Relaxed structures from a DFT study of these cases:
- methoxo(methyl)bis(methylcyclopentadienyl)hafnium adsorbed on a full inhibitor layer of bis(dimethylamino)dimethylsilane (bound by SiMe2(NMe2)2 → SiC4H12N* + C2H6N*; 1.3 per nm²) on bare W(110)
- the reaction Hf(MeCp)2Me(OMe) → C14H19HfO* + H* (by C-H scission; Hf(MeCp)2Me(OMe) = methoxo(methyl)bis(methylcyclopentadienyl)hafnium) at a full inhibitor layer of bis(dimethylamino)dimethylsilane (bound by SiMe2(NMe2)2 → SiC4H12N* + C2H6N*; 1.3 per nm²) on bare W(110)
- the reaction Hf(MeCp)2Me(OMe) → Hf(MeCp)2(OMe)* + Me* (Hf(MeCp)2Me(OMe) = methoxo(methyl)bis(methylcyclopentadienyl)hafnium) at a full inhibitor layer of bis(dimethylamino)dimethylsilane (bound by SiMe2(NMe2)2 → SiC4H12N* + C2H6N*; 1.3 per nm²) on bare W(110)
- the reaction [C2H6N]* + Hf(MeCp)2Me(OMe) → Me* + [C2H6N]Hf(MeCp)2(OMe) (Hf(MeCp)2Me(OMe) = methoxo(methyl)bis(methylcyclopentadienyl)hafnium) at a full inhibitor layer of bis(dimethylamino)dimethylsilane (bound by SiMe2(NMe2)2 → SiC4H12N* + C2H6N*; 1.3 per nm²) on bare W(110)
- methoxo(methyl)bis(methylcyclopentadienyl)hafnium adsorbed on a full inhibitor layer of bis(dimethylamino)dimethylsilane (bound by SiMe2(NMe2)2 → SiC4H12N* + C2H6N*; 1.3 per nm²), less one molecule per cell, on bare W(110)

They can include metastable forms and reference structures, such as a clean host or a free molecule. Learned potentials proposed many of the starting structures, and made any amorphous part.

A slab (C26H56HfN4OSi2W84), relaxed in r2SCAN+rVV10 with the first 42 atoms held:
174
Lattice="12.9382 0 0 -5.9863 11.47 0 0 0 30" pbc="T T F"
W 3.862 0.273 6
W 11.586 0.819 6
W 6.373 1.365 6
W 1.159 1.912 6
W 8.883 2.458 6
W 3.669 3.004 6
W -1.545 3.55 6
W 6.179 4.096 6
W 0.965 4.643 6
W 8.69 5.189 6
W 3.476 5.735 6
W -1.738 6.281 6
W 5.986 6.827 6
W 0.772 7.374 6
W 8.497 7.92 6
W 3.283 8.466 6
W -1.931 9.012 6
W 5.793 9.558 6
W 0.579 10.104 6
W -4.635 10.651 6
W 3.09 11.197 6
W 0 0 8.235
W 7.724 0.546 8.235
W 2.51 1.092 8.235
W 10.235 1.639 8.235
W 5.021 2.185 8.235
W -0.193 2.731 8.235
W 7.531 3.277 8.235
W 2.317 3.823 8.235
W 10.042 4.37 8.235
W 4.828 4.916 8.235
W -0.386 5.462 8.235
W 7.338 6.008 8.235
W 2.124 6.554 8.235
W -3.09 7.101 8.235
W 4.635 7.647 8.235
W -0.579 8.193 8.235
W 7.145 8.739 8.235
W 1.931 9.285 8.235
W -3.283 9.832 8.235
W 4.441 10.378 8.235
W -0.772 10.924 8.235
W 3.87 0.269 10.446
W -1.543 3.552 10.448
W 11.575 0.797 10.472
W 6.379 1.379 10.493
W 1.152 1.932 10.463
W 8.875 2.444 10.477
W 3.668 2.993 10.48
W 6.184 4.1 10.49
W 0.973 4.645 10.477
W 8.689 5.199 10.486
W 3.471 5.716 10.48
W -1.728 6.299 10.475
W 5.989 6.835 10.464
W 0.788 7.383 10.461
W 8.483 7.908 10.481
W 3.299 8.478 10.468
W -1.933 9.003 10.473
W 5.79 9.554 10.471
W 0.573 10.106 10.472
W -4.64 10.65 10.466
W 3.076 11.189 10.489
W 2.502 1.096 12.64
W 10.234 1.64 12.589
W -0.197 2.701 12.595
W 10.099 4.385 12.577
W 4.793 4.918 12.59
W -0.357 5.457 12.586
W 2.112 6.58 12.612
W 4.645 7.637 12.6
W 7.157 8.711 12.631
W -3.313 9.861 12.598
W -0.796 10.932 12.579
W 6.954 11.464 12.608
W 7.719 0.581 12.729
W 5.004 2.202 12.685
W 7.5 3.304 12.701
W 7.417 6.013 12.719
W -3.044 7.098 12.73
W -0.598 8.224 12.724
W 1.912 9.277 12.655
W 2.294 3.833 12.813
W 4.456 10.38 12.784
N 7.635 4.638 14.457
N -1.829 7.726 14.479
H 9.8 4.518 14.691
H 7.583 1.378 14.803
H -2.79 9.63 14.795
Si 2.961 1.991 14.948
H 5.591 4.574 14.949
H -1.073 5.784 14.856
Si 2.539 10.35 14.875
H 5.543 2.321 15.047
N 4.379 10.539 15.044
H 0.241 2.752 15.108
N 2.167 3.662 15.1
H 10.403 1.189 15.179
C 8.859 4.66 15.261
C 6.553 4.726 15.441
C -1.27 6.72 15.396
H 4.644 8.466 15.4
C -2.291 8.818 15.35
H 11.942 0.385 15.5
C 7.787 0.523 15.494
H 0.274 4.487 15.495
H 6.108 9.45 15.52
C 0.798 3.542 15.63
H 3.845 4.867 15.554
C 10.859 0.311 15.65
C 4.69 2.092 15.706
C 5.038 9.426 15.747
H 8.972 5.616 15.783
H 2.285 5.653 15.767
C 2.828 4.708 15.896
H 6.548 5.708 15.924
H -0.339 7.077 15.85
H -1.447 9.291 15.874
H 6.83 0.282 15.956
H 8.846 3.84 15.995
H 1.058 0.766 16.096
H 4.879 1.097 16.115
H 2.379 8.171 16.134
H -3.009 8.444 16.087
H 6.66 3.951 16.214
H -1.981 6.478 16.199
C 2.117 0.936 16.289
H 8.447 0.958 16.251
H 0.95 9.178 16.344
C 2.041 9.195 16.296
H -3.377 11.431 16.3
H 4.725 2.813 16.528
H 7.051 7.582 16.459
H 10.642 0.329 16.727
H 0.816 3.29 16.699
H 4.89 9.511 16.833
H 2.835 4.446 16.963
H 7.621 10.074 17.236
H 2.236 1.388 17.282
C 7.672 7.851 17.301
H 2.421 9.557 17.258
H 4.179 7.33 17.639
C 7.994 9.17 17.696
H 5.939 5.344 18.052
H 8.344 5.884 18.126
C 8.37 6.963 18.162
H 12.486 0.076 18.573
C 4.548 6.997 18.599
C 5.466 5.937 18.819
C -4.071 9.115 18.803
H -2.628 10.687 18.931
C -3.848 7.744 19.091
H 10.831 0.156 19.214
H 3.288 9.416 19.411
C 5.857 11.249 19.414
Hf 6.606 8.098 19.519
C -3.461 10.28 19.511
O 5.841 9.873 19.592
H -4.179 11.089 19.655
H -3.239 7.369 19.9
C 4.141 7.504 19.863
H 2.125 8.211 19.975
C 3.144 8.586 20.105
C 5.68 5.827 20.203
H 12.213 0.28 20.316
H -3.074 9.99 20.487
H 6.351 5.139 20.696
C 4.863 6.797 20.844
H 3.234 8.981 21.117
C 7.479 8.13 21.597
H 8.286 8.863 21.688
H 4.803 6.966 21.908
H 7.88 7.168 21.934
H 6.702 8.418 22.312

A slab (C26H56HfN4OSi2W84), relaxed in r2SCAN+rVV10 with the first 42 atoms held:
174
Lattice="12.9382 0 0 -5.9863 11.47 0 0 0 30" pbc="T T F"
W 3.862 0.273 6
W 11.586 0.819 6
W 6.373 1.365 6
W 1.159 1.912 6
W 8.883 2.458 6
W 3.669 3.004 6
W -1.545 3.55 6
W 6.179 4.096 6
W 0.965 4.643 6
W 8.69 5.189 6
W 3.476 5.735 6
W -1.738 6.281 6
W 5.986 6.827 6
W 0.772 7.374 6
W 8.497 7.92 6
W 3.283 8.466 6
W -1.931 9.012 6
W 5.793 9.558 6
W 0.579 10.104 6
W -4.635 10.651 6
W 3.09 11.197 6
W 0 0 8.235
W 7.724 0.546 8.235
W 2.51 1.092 8.235
W 10.235 1.639 8.235
W 5.021 2.185 8.235
W -0.193 2.731 8.235
W 7.531 3.277 8.235
W 2.317 3.823 8.235
W 10.042 4.37 8.235
W 4.828 4.916 8.235
W -0.386 5.462 8.235
W 7.338 6.008 8.235
W 2.124 6.554 8.235
W -3.09 7.101 8.235
W 4.635 7.647 8.235
W -0.579 8.193 8.235
W 7.145 8.739 8.235
W 1.931 9.285 8.235
W -3.283 9.832 8.235
W 4.441 10.378 8.235
W -0.772 10.924 8.235
W 3.869 0.269 10.446
W -1.541 3.552 10.447
W 11.575 0.797 10.471
W 6.378 1.379 10.492
W 1.152 1.932 10.463
W 8.876 2.444 10.476
W 3.668 2.993 10.48
W 6.183 4.101 10.49
W 0.973 4.646 10.476
W 8.688 5.2 10.486
W 3.471 5.717 10.481
W -1.728 6.299 10.475
W 5.989 6.835 10.466
W 0.788 7.383 10.46
W 8.483 7.908 10.482
W 3.299 8.478 10.469
W -1.933 9.004 10.473
W 5.79 9.554 10.471
W 0.573 10.107 10.473
W -4.641 10.649 10.465
W 3.075 11.19 10.487
W 2.499 1.095 12.637
W 10.239 1.637 12.585
W -0.197 2.701 12.595
W 10.101 4.387 12.577
W 4.794 4.919 12.592
W -0.357 5.458 12.585
W 2.11 6.581 12.613
W 4.645 7.633 12.603
W 7.159 8.709 12.63
W -3.311 9.862 12.599
W -0.795 10.935 12.579
W 6.952 11.461 12.611
W 7.722 0.581 12.733
W 5.005 2.204 12.686
W 7.502 3.303 12.696
W 7.419 6.009 12.726
W -3.045 7.101 12.733
W -0.602 8.224 12.722
W 1.904 9.279 12.655
W 2.295 3.833 12.812
W 4.459 10.379 12.779
N 7.686 4.609 14.456
N -1.838 7.743 14.481
H 9.865 4.395 14.655
H 7.625 1.447 14.764
H -2.871 9.617 14.787
Si 2.95 1.977 14.946
H -1.079 5.809 14.882
Si 2.519 10.387 14.863
H 5.532 2.322 15.017
H 5.66 4.646 15.023
N 4.362 10.481 15.043
H 0.232 2.763 15.107
N 2.167 3.655 15.092
H 10.529 1.117 15.24
C 8.935 4.621 15.223
H 4.48 8.387 15.332
C -2.286 8.856 15.334
C -1.268 6.753 15.41
H 12.009 0.203 15.527
C 7.839 0.6 15.464
H 0.284 4.502 15.484
C 6.646 4.668 15.487
H 3.866 4.821 15.538
H 6.01 9.262 15.492
C 0.798 3.552 15.624
C 10.924 0.198 15.684
C 4.687 2.081 15.684
H 9.098 5.593 15.701
C 4.94 9.304 15.711
H 2.326 5.644 15.762
H -0.33 7.115 15.845
H -1.433 9.39 15.776
C 2.848 4.687 15.886
H 6.899 0.404 15.98
H 8.911 3.834 15.992
H 1.051 0.785 16.128
H 4.887 1.084 16.083
H 6.742 5.589 16.069
H -2.937 8.489 16.134
H 8.551 1.031 16.173
H 6.725 3.815 16.174
H -1.968 6.529 16.227
H 2.287 8.257 16.209
C 2.114 0.943 16.305
H 7.271 7.555 16.269
H 0.859 9.288 16.311
C 1.952 9.291 16.305
H -3.395 11.431 16.327
H 4.731 2.799 16.509
H 0.815 3.304 16.694
H 10.717 0.194 16.764
H 4.789 9.363 16.798
H 4.963 6.628 16.871
H 2.858 4.424 16.952
C 7.75 7.867 17.186
H 7.398 10.066 17.191
H 2.249 1.407 17.29
H 2.298 9.703 17.261
C 7.849 9.199 17.65
C 4.904 6.537 17.945
H 8.589 5.972 18.022
C 8.471 7.044 18.088
H 6.354 4.907 18.417
H 3.378 8.067 18.475
C 5.628 5.629 18.758
C 4.055 7.286 18.792
C -4.329 9.213 18.84
C -3.952 7.872 19.11
H 10.86 0.065 19.247
H -3.087 10.908 19.248
Hf 6.444 7.933 19.323
H 3.678 10.228 19.365
O 5.65 9.671 19.61
C -3.984 10.422 19.644
H -4.795 11.152 19.616
C 4.632 10.599 19.766
H -3.378 7.545 19.963
C 5.237 5.844 20.098
C 4.256 6.868 20.126
H -3.791 10.167 20.686
H 4.483 10.832 20.827
H 5.621 5.325 20.963
H 3.226 8.417 21.196
C 3.534 7.379 21.328
C 7.179 7.656 21.438
H 2.631 6.79 21.513
H 7.732 6.727 21.609
H 7.843 8.48 21.716
H 6.344 7.666 22.146
H 4.152 7.32 22.223

A slab (C26H56HfN4OSi2W84), relaxed in r2SCAN+rVV10 with the first 42 atoms held:
174
Lattice="12.9382 0 0 -5.9863 11.47 0 0 0 30" pbc="T T F"
W 3.862 0.273 6
W 11.586 0.819 6
W 6.373 1.365 6
W 1.159 1.912 6
W 8.883 2.458 6
W 3.669 3.004 6
W -1.545 3.55 6
W 6.179 4.096 6
W 0.965 4.643 6
W 8.69 5.189 6
W 3.476 5.735 6
W -1.738 6.281 6
W 5.986 6.827 6
W 0.772 7.374 6
W 8.497 7.92 6
W 3.283 8.466 6
W -1.931 9.012 6
W 5.793 9.558 6
W 0.579 10.104 6
W -4.635 10.651 6
W 3.09 11.197 6
W 0 0 8.235
W 7.724 0.546 8.235
W 2.51 1.092 8.235
W 10.235 1.639 8.235
W 5.021 2.185 8.235
W -0.193 2.731 8.235
W 7.531 3.277 8.235
W 2.317 3.823 8.235
W 10.042 4.37 8.235
W 4.828 4.916 8.235
W -0.386 5.462 8.235
W 7.338 6.008 8.235
W 2.124 6.554 8.235
W -3.09 7.101 8.235
W 4.635 7.647 8.235
W -0.579 8.193 8.235
W 7.145 8.739 8.235
W 1.931 9.285 8.235
W -3.283 9.832 8.235
W 4.441 10.378 8.235
W -0.772 10.924 8.235
W -1.551 3.532 10.448
W 3.858 0.259 10.487
W 11.568 0.793 10.478
W 6.368 1.377 10.469
W 1.165 1.913 10.468
W 8.869 2.439 10.475
W 3.656 2.985 10.461
W 6.194 4.105 10.48
W 0.975 4.648 10.453
W 8.686 5.192 10.488
W 3.478 5.733 10.454
W -1.741 6.298 10.458
W 5.996 6.838 10.458
W 0.771 7.389 10.463
W 8.489 7.926 10.482
W 3.279 8.483 10.475
W -1.934 9.001 10.501
W 5.797 9.557 10.46
W 0.565 10.101 10.499
W -4.633 10.665 10.482
W 3.091 11.207 10.493
W -0.395 5.426 12.529
W 0.003 0.003 12.593
W 5.036 2.197 12.576
W -0.174 2.723 12.574
W 10.054 4.353 12.555
W 4.83 4.927 12.558
W 2.163 6.576 12.636
W 4.675 7.625 12.591
W 7.171 8.709 12.623
W 1.892 9.252 12.635
W 7.719 0.546 12.679
W 10.248 1.653 12.718
W 7.505 3.297 12.742
W 2.302 3.89 12.675
W 7.403 6.004 12.739
W -3.048 7.06 12.726
W -0.615 8.198 12.736
W -3.327 9.899 12.705
W 4.447 10.326 12.746
W -0.773 10.923 12.682
W 2.508 1.161 12.794
N 7.386 4.666 14.499
H -0.503 5.273 14.518
N -1.632 7.213 14.468
H 11.017 2.42 14.604
C 2.372 5.192 14.573
H 5.272 4.494 14.737
H 2.054 6.286 14.657
Si 9.224 0.398 14.816
H 9.465 4.73 14.946
N 2.668 1.387 15.048
N 4.202 10.291 15.017
Si -2.878 11.051 15.017
H 5.642 0.007 15.091
H 3.32 5.187 15.116
C -0.916 6.118 15.129
H 4.682 2.055 15.158
H 1.608 4.718 15.203
H -2.819 8.748 15.204
H 2.385 9.192 15.178
C 10.462 1.781 15.344
C 6.181 4.663 15.334
H 6.161 11.029 15.307
H 0.624 1.026 15.448
H 1.069 2.724 15.365
H 3.862 8.246 15.431
H 3.456 3.289 15.48
C 8.493 4.771 15.454
C 3.711 2.244 15.63
C -2.262 7.907 15.591
C 3.391 9.22 15.617
C 1.4 1.74 15.712
H -0.072 6.516 15.706
H 5.942 9.323 15.673
C -1.119 11.035 15.74
H -1.582 5.573 15.814
C 5.474 10.31 15.752
H 9.886 2.495 15.931
H 6.074 5.612 15.88
H -0.803 10.014 15.945
H 11.247 1.347 15.965
H 8.449 5.724 16.001
H 6.202 3.833 16.058
H -2.972 7.243 16.1
H -4.675 9.623 16.115
H 8.444 3.951 16.186
H 7.566 1.386 16.345
H -1.522 8.238 16.332
C 8.127 0.448 16.362
H 1.427 11.101 16.429
C -3.928 10.337 16.465
H 4.912 0.127 16.68
H 3.805 2.061 16.708
H 3.287 9.373 16.699
H 1.523 1.768 16.803
H 5.319 10.555 16.814
H 2.802 6.191 16.883
H -4.444 11.117 17.027
H -3.266 9.818 17.163
H 8.767 0.44 17.254
H 0.832 4.383 17.5
H 5.796 2.178 17.902
C 2.758 6.329 17.953
H 6.807 4.892 18.24
H -0.282 5.545 18.226
C 0.609 4.938 18.414
H 4.49 7.677 18.351
H 3.113 1.125 18.59
C 3.631 7.141 18.728
C 1.761 5.796 18.816
H 7.223 1.823 18.859
C 6.168 2.098 18.927
O 2.961 3.083 19.205
H 0.363 4.213 19.192
C 6.333 4.678 19.188
H 5.641 1.275 19.412
C 2.726 1.727 19.421
H 1.649 1.531 19.504
Hf 3.902 4.753 19.467
C 6.001 3.378 19.675
C 2.067 6.237 20.136
C 3.202 7.091 20.067
C 6.065 5.613 20.226
H 6.232 6.678 20.175
H 3.207 1.378 20.343
H 3.68 7.573 20.906
C 5.476 3.532 20.971
H 1.489 6.019 21.023
C 5.489 4.913 21.317
H 5.086 2.731 21.583
H 5.187 5.336 22.263

A slab (C26H56HfN4OSi2W84), relaxed in r2SCAN+rVV10 with the first 42 atoms held:
174
Lattice="12.9382 0 0 -5.9863 11.47 0 0 0 30" pbc="T T F"
W 3.862 0.273 6
W 11.586 0.819 6
W 6.373 1.365 6
W 1.159 1.912 6
W 8.883 2.458 6
W 3.669 3.004 6
W -1.545 3.55 6
W 6.179 4.096 6
W 0.965 4.643 6
W 8.69 5.189 6
W 3.476 5.735 6
W -1.738 6.281 6
W 5.986 6.827 6
W 0.772 7.374 6
W 8.497 7.92 6
W 3.283 8.466 6
W -1.931 9.012 6
W 5.793 9.558 6
W 0.579 10.104 6
W -4.635 10.651 6
W 3.09 11.197 6
W 0 0 8.235
W 7.724 0.546 8.235
W 2.51 1.092 8.235
W 10.235 1.639 8.235
W 5.021 2.185 8.235
W -0.193 2.731 8.235
W 7.531 3.277 8.235
W 2.317 3.823 8.235
W 10.042 4.37 8.235
W 4.828 4.916 8.235
W -0.386 5.462 8.235
W 7.338 6.008 8.235
W 2.124 6.554 8.235
W -3.09 7.101 8.235
W 4.635 7.647 8.235
W -0.579 8.193 8.235
W 7.145 8.739 8.235
W 1.931 9.285 8.235
W -3.283 9.832 8.235
W 4.441 10.378 8.235
W -0.772 10.924 8.235
W -1.547 3.534 10.445
W 3.86 0.257 10.484
W 11.579 0.791 10.46
W 6.376 1.372 10.482
W 1.17 1.913 10.472
W 8.865 2.449 10.455
W 3.662 2.98 10.468
W 6.187 4.11 10.477
W 0.977 4.643 10.459
W 8.686 5.196 10.484
W 3.478 5.732 10.461
W -1.74 6.295 10.463
W 5.993 6.844 10.463
W 0.774 7.387 10.461
W 8.489 7.927 10.485
W 3.282 8.486 10.482
W -1.935 8.993 10.493
W 5.793 9.561 10.464
W 0.568 10.1 10.497
W -4.63 10.661 10.48
W 3.085 11.207 10.492
W -0.39 5.43 12.528
W 10.248 1.624 12.649
W 5.006 2.208 12.595
W -0.196 2.718 12.588
W 10.062 4.322 12.568
W 4.827 4.926 12.564
W 2.164 6.568 12.647
W 4.676 7.637 12.593
W 7.166 8.713 12.636
W 1.892 9.243 12.625
W -0.796 10.928 12.648
W 6.927 11.467 12.581
W 7.697 0.566 12.693
W 7.499 3.298 12.701
W 2.299 3.885 12.69
W 7.414 6.01 12.734
W -3.042 7.063 12.727
W -0.614 8.197 12.731
W -3.322 9.898 12.71
W 2.503 1.162 12.799
W 4.425 10.359 12.791
N 7.474 4.631 14.467
H -0.638 5.22 14.512
N -1.639 7.217 14.469
C 2.337 5.172 14.59
H 2.063 6.276 14.676
H 7.041 0.459 14.829
H 5.365 4.65 14.828
H 9.587 4.6 14.819
Si 9.664 0.633 14.912
N 4.138 10.3 15.044
N 2.471 1.331 15.074
C -0.937 6.111 15.125
H 2.129 9.605 15.097
Si -2.996 11.019 15.063
H 0.427 0.834 15.234
H 1.534 4.71 15.18
H 3.267 5.119 15.164
H -2.739 8.807 15.198
H 4.368 2.252 15.325
H 0.772 2.561 15.296
C 6.319 4.603 15.371
C 8.633 4.67 15.363
H 3.368 8.378 15.42
C 7.869 0.717 15.525
H 6.17 10.681 15.464
C 1.129 1.573 15.616
H -0.044 6.48 15.64
C -2.194 7.963 15.596
H 5.69 8.996 15.615
C 3.098 9.423 15.587
H 5.261 0.482 15.695
H -0.703 10.207 15.718
H 7.677 1.747 15.837
C 3.384 2.233 15.796
H 2.989 3.245 15.783
C 5.371 10.026 15.802
H -1.589 5.62 15.864
H 8.661 5.61 15.932
H 6.296 3.674 15.957
H -4.817 9.489 15.986
C -1.313 11.078 15.959
H 8.601 3.828 16.068
H 6.356 5.456 16.061
H -2.905 7.341 16.156
H 11.629 1.348 16.348
H -1.413 8.302 16.29
H 7.708 0.054 16.381
C 10.547 1.449 16.384
H 10.318 2.516 16.377
C -4.121 10.215 16.409
H 4.47 6.707 16.457
H 1.134 1.534 16.713
H 2.972 9.594 16.666
H 3.483 1.919 16.843
H 5.21 10.166 16.88
H -4.699 10.948 16.975
H -1.462 11.095 17.047
H 1.74 6.154 17.075
H -3.483 9.69 17.124
H 10.186 1.026 17.33
H 1.559 7.875 17.398
C 4.444 6.832 17.531
H 5.678 2.259 17.729
H 0.979 3.871 17.675
C 1.861 6.921 17.842
H 7.415 4.273 18.139
H 6.608 6.96 18.066
C 3.27 6.975 18.328
C 5.574 7.001 18.378
C 5.783 2.833 18.64
C 1.355 3.677 18.687
H 1.17 6.7 18.657
O 2.675 4.097 18.809
H 1.267 2.601 18.882
C 6.713 3.886 18.863
Hf 4.412 4.881 19.016
H 3.528 1.295 19.112
H 0.711 4.207 19.397
C 3.691 7.157 19.67
C 5.112 7.188 19.695
C 5.051 2.62 19.832
C 4.003 1.581 20.052
C 6.554 4.331 20.187
H 4.437 0.678 20.491
H 3.039 7.291 20.521
H 5.724 7.322 20.573
H 3.223 1.939 20.727
H 7.105 5.132 20.655
C 5.496 3.587 20.783
H 5.162 3.663 21.808

A slab (C12H36N4Si2W84), relaxed in r2SCAN+rVV10 with the first 42 atoms held:
138
Lattice="12.9382 0 0 -5.9863 11.47 0 0 0 25" pbc="T T F"
W 3.862 0.273 6
W 11.586 0.819 6
W 6.373 1.365 6
W 1.159 1.912 6
W 8.883 2.458 6
W 3.669 3.004 6
W -1.545 3.55 6
W 6.179 4.096 6
W 0.965 4.643 6
W 8.69 5.189 6
W 3.476 5.735 6
W -1.738 6.281 6
W 5.986 6.827 6
W 0.772 7.374 6
W 8.497 7.92 6
W 3.283 8.466 6
W -1.931 9.012 6
W 5.793 9.558 6
W 0.579 10.104 6
W -4.635 10.651 6
W 3.09 11.197 6
W 0 0 8.235
W 7.724 0.546 8.235
W 2.51 1.092 8.235
W 10.235 1.639 8.235
W 5.021 2.185 8.235
W -0.193 2.731 8.235
W 7.531 3.277 8.235
W 2.317 3.823 8.235
W 10.042 4.37 8.235
W 4.828 4.916 8.235
W -0.386 5.462 8.235
W 7.338 6.008 8.235
W 2.124 6.554 8.235
W -3.09 7.101 8.235
W 4.635 7.647 8.235
W -0.579 8.193 8.235
W 7.145 8.739 8.235
W 1.931 9.285 8.235
W -3.283 9.832 8.235
W 4.441 10.378 8.235
W -0.772 10.924 8.235
W 0.975 4.64 10.45
W 3.859 0.256 10.482
W 11.578 0.792 10.459
W 6.375 1.376 10.484
W 1.158 1.904 10.457
W 8.867 2.452 10.46
W 3.662 2.989 10.465
W -1.548 3.537 10.457
W 6.189 4.11 10.475
W 8.688 5.195 10.488
W 3.481 5.743 10.453
W -1.736 6.293 10.473
W 5.992 6.839 10.472
W 0.775 7.382 10.467
W 8.49 7.924 10.486
W 3.286 8.491 10.481
W -1.936 8.993 10.498
W 5.792 9.558 10.462
W 0.569 10.101 10.497
W -4.627 10.657 10.482
W 3.083 11.208 10.491
W 5.008 2.213 12.59
W -0.197 2.704 12.592
W 2.317 3.856 12.584
W 10.064 4.324 12.579
W 4.794 4.924 12.589
W -0.345 5.427 12.57
W 2.135 6.574 12.615
W 4.657 7.634 12.596
W 7.164 8.715 12.631
W 1.892 9.25 12.626
W 6.918 11.462 12.583
W 7.695 0.566 12.695
W 10.246 1.619 12.651
W 7.487 3.31 12.715
W 7.409 6.008 12.73
W -3.031 7.059 12.729
W -0.605 8.199 12.739
W -3.322 9.902 12.715
W -0.801 10.931 12.652
W 2.487 1.145 12.781
W 4.429 10.358 12.792
N 7.432 4.66 14.481
H -0.692 5.235 14.547
N -1.64 7.249 14.476
H 7.024 0.417 14.809
H 9.54 4.592 14.843
H 5.309 4.701 14.827
Si 9.649 0.61 14.906
N 2.475 1.457 15.035
N 4.154 10.284 15.043
H 2.172 9.511 15.098
Si -2.968 11.15 15.06
H 4.381 2.378 15.182
C -0.96 6.14 15.153
H -2.695 8.89 15.169
H 0.433 0.971 15.266
H 0.79 2.702 15.251
H 3.009 3.46 15.404
C 6.264 4.681 15.374
C 8.588 4.704 15.384
H 3.454 8.336 15.448
H 6.18 10.72 15.438
C 7.853 0.669 15.507
C 1.146 1.722 15.602
C 3.383 2.452 15.62
C -2.167 8.042 15.585
H 5.74 9.025 15.615
C 3.144 9.374 15.596
H 5.258 0.644 15.745
H -0.05 6.487 15.653
H 7.651 1.69 15.84
C 5.4 10.051 15.792
H -0.691 10.367 15.785
H -1.623 5.678 15.9
H 8.635 5.66 15.923
H -4.802 9.606 15.925
H 6.24 3.784 16.011
H 6.288 5.573 16.014
C -1.316 11.236 15.993
H 8.531 3.888 16.117
H -2.884 7.452 16.171
H 11.601 1.369 16.333
H 10.273 2.518 16.347
H -1.371 8.387 16.258
H 1.707 11.457 16.347
C 10.517 1.455 16.368
C -4.112 10.326 16.365
H 1.179 1.73 16.7
H 3.457 2.319 16.708
H 2.997 9.56 16.67
H 5.247 10.206 16.868
H -4.692 11.059 16.928
H -3.486 9.793 17.084
H -1.51 11.26 17.072
H 10.163 1.039 17.318
